Relaxed surfaces of GeRh3Zn2 (P-3m1)

Miller indices refer to the conventional cell with roughly a = 4.2 Å, c = 5.2 Å. A slab's termination, or an adsorbate's site, needn't be the most stable one. Unless it was free, the lattice is the bulk crystal's, which may come from another functional.

A (11-20) slab (4 Ge, 12 Rh and 8 Zn atoms), relaxed in RPBE:
24
Lattice="5.2822 0 0 0 7.4468 0 0 0 20.7891" pbc="T T F"
Zn 1.885 1.2 7.003
Zn 3.397 6.247 7.003
Ge 0 3.723 7.204
Rh 2.641 3.723 7.199
Rh 4.526 1.281 7.311
Rh 0.756 6.166 7.311
Ge 0 0 9.337
Rh 2.641 0 9.273
Zn 3.416 2.501 9.33
Zn 1.866 4.946 9.33
Rh 0.83 2.499 9.369
Rh 4.452 4.947 9.369
Rh 4.452 1.224 11.42
Rh 0.83 6.223 11.42
Zn 1.866 1.222 11.459
Ge 0 3.723 11.453
Rh 2.641 3.723 11.516
Zn 3.416 6.224 11.459
Rh 0.756 2.442 13.478
Rh 4.526 5.004 13.478
Ge 0 0 13.585
Rh 2.641 0 13.59
Zn 3.397 2.523 13.786
Zn 1.885 4.923 13.786

A (11-20) slab with H added as an adsorbate (4 Ge, 1 H, 12 Rh and 8 Zn atoms), relaxed in RPBE with the first 12 atoms held:
25
Lattice="5.2822 0 0 0 7.4468 0 0 0 20.7891" pbc="T T F"
Zn 1.885 1.2 5.753
Zn 3.397 6.247 5.753
Rh 2.641 3.723 5.949
Ge 0 3.723 5.954
Rh 4.526 1.281 6.061
Rh 0.756 6.166 6.061
Rh 2.641 0 8.023
Ge 0 0 8.087
Rh 0.83 2.499 8.119
Zn 3.416 2.501 8.08
Zn 1.866 4.946 8.08
Rh 4.452 4.947 8.119
Zn 1.869 1.231 10.206
Rh 4.465 1.225 10.174
Ge 5.279 3.724 10.209
Rh 0.824 6.219 10.173
Zn 3.418 6.221 10.203
Rh 2.644 3.726 10.265
Rh 0.736 2.466 12.281
Rh 4.533 4.987 12.285
Rh 2.641 7.444 12.311
Ge 0.006 7.444 12.36
Zn 3.368 2.513 12.561
Zn 1.915 4.934 12.572
H 0.195 3.838 13.296

A (11-20) slab with H added as an adsorbate (4 Ge, 1 H, 12 Rh and 8 Zn atoms), relaxed in RPBE with the first 12 atoms held:
25
Lattice="5.2822 0 0 0 7.4468 0 0 0 20.7891" pbc="T T F"
Zn 1.885 1.2 5.753
Zn 3.397 6.247 5.753
Rh 2.641 3.723 5.949
Ge 0 3.723 5.954
Rh 4.526 1.281 6.061
Rh 0.756 6.166 6.061
Rh 2.641 0 8.023
Ge 0 0 8.087
Rh 0.83 2.499 8.119
Zn 3.416 2.501 8.08
Zn 1.866 4.946 8.08
Rh 4.452 4.947 8.119
Zn 1.868 1.218 10.205
Rh 4.455 1.245 10.17
Ge 0.026 3.713 10.213
Rh 0.817 6.225 10.164
Zn 3.401 6.231 10.216
Rh 2.633 3.725 10.267
Rh 4.507 4.966 12.214
Rh 0.808 2.36 12.289
Ge 5.198 7.413 12.33
Rh 2.566 0.01 12.378
Zn 3.472 2.548 12.573
Zn 1.868 4.896 12.574
H 2.054 1.484 13.317

A (11-20) slab with H added as an adsorbate (4 Ge, 1 H, 12 Rh and 8 Zn atoms), relaxed in RPBE with the first 12 atoms held:
25
Lattice="5.2822 0 0 0 7.4468 0 0 0 20.7891" pbc="T T F"
Zn 1.885 1.2 5.753
Zn 3.397 6.247 5.753
Rh 2.641 3.723 5.949
Ge 0 3.723 5.954
Rh 4.526 1.281 6.061
Rh 0.756 6.166 6.061
Rh 2.641 0 8.023
Ge 0 0 8.087
Rh 0.83 2.499 8.119
Zn 3.416 2.501 8.08
Zn 1.866 4.946 8.08
Rh 4.452 4.947 8.119
Zn 1.865 1.227 10.21
Rh 4.45 1.219 10.165
Ge 0 3.723 10.204
Rh 0.832 6.227 10.165
Zn 3.417 6.22 10.21
Rh 2.641 3.723 10.279
Rh 0.76 2.46 12.223
Rh 4.522 4.987 12.223
Ge 0 0 12.346
Rh 2.641 0 12.405
Zn 3.395 2.499 12.586
Zn 1.887 4.948 12.586
H 2.641 0 13.997

A (11-20) slab with CH3 added as an adsorbate (1 C, 4 Ge, 3 H, 12 Rh and 8 Zn atoms), relaxed in RPBE with the first 12 atoms held:
28
Lattice="5.2822 0 0 0 7.4468 0 0 0 20.7891" pbc="T T F"
Zn 1.885 1.2 5.753
Zn 3.397 6.247 5.753
Rh 2.641 3.723 5.949
Ge 0 3.723 5.954
Rh 4.526 1.281 6.061
Rh 0.756 6.166 6.061
Rh 2.641 0 8.023
Ge 0 0 8.087
Rh 0.83 2.499 8.119
Zn 3.416 2.501 8.08
Zn 1.866 4.946 8.08
Rh 4.452 4.947 8.119
Zn 1.878 1.21 10.238
Rh 4.452 1.217 10.164
Ge 0 3.724 10.196
Rh 0.83 6.228 10.162
Zn 3.404 6.238 10.239
Rh 2.641 3.723 10.259
Rh 0.756 2.458 12.216
Rh 4.521 4.988 12.218
Ge 0 7.442 12.315
Rh 2.636 0.006 12.523
Zn 3.399 2.523 12.542
Zn 1.879 4.926 12.532
C 2.638 0.051 14.667
H 3.617 0.379 15.035
H 1.864 0.74 15.025
H 2.435 6.491 15.052
